Relaxed structures: Fm-3m BaF2(110) on Fd-3m C(110)

1 cell of BaF2(110) on 3 of C(110), with [1-10] along [1-1-2]; the film is strained by +0.1% and +0.1% in the plane and −0.1% along its normal. The learned potential PET-MAD placed the film on the substrate, for up to three pairs of terminations. DFT then relaxed up to 6 Å on each side of the interface, with the rest of the substrate held and the rest of the film rigid, and the same atoms of each slab alone.

The strained slab of Fm-3m BaF2(110) alone (9 Ba and 18 F atoms), relaxed in r2SCAN+rVV10:
27
Lattice="2.5165 3.5588 0 -5.0329 3.5588 0 0 0 30.72" pbc="T T F"
F 1.368 3.3 6.71
F -1.32 5.2 6.709
Ba -3.752 4.249 6.776
F 0.033 1.575 8.833
F -2.502 3.367 8.834
Ba 0.022 4.25 8.761
F 1.278 3.363 10.997
Ba -3.754 4.25 11.026
F -1.233 5.139 10.996
F 0.021 1.583 13.186
F -2.495 3.363 13.186
Ba 0.021 4.252 13.186
F 1.279 3.363 15.361
Ba -3.753 4.252 15.361
F -1.237 5.142 15.361
F 0.021 1.583 17.537
F -2.495 3.363 17.537
Ba 0.021 4.252 17.537
F 1.279 3.365 19.732
Ba -3.754 4.251 19.7
F -1.23 5.138 19.733
F 0.031 1.577 21.892
F -2.5 3.368 21.89
Ba 0.021 4.25 21.971
Ba -3.752 4.249 23.942
F 1.379 3.293 24.024
F -1.33 5.208 24.025
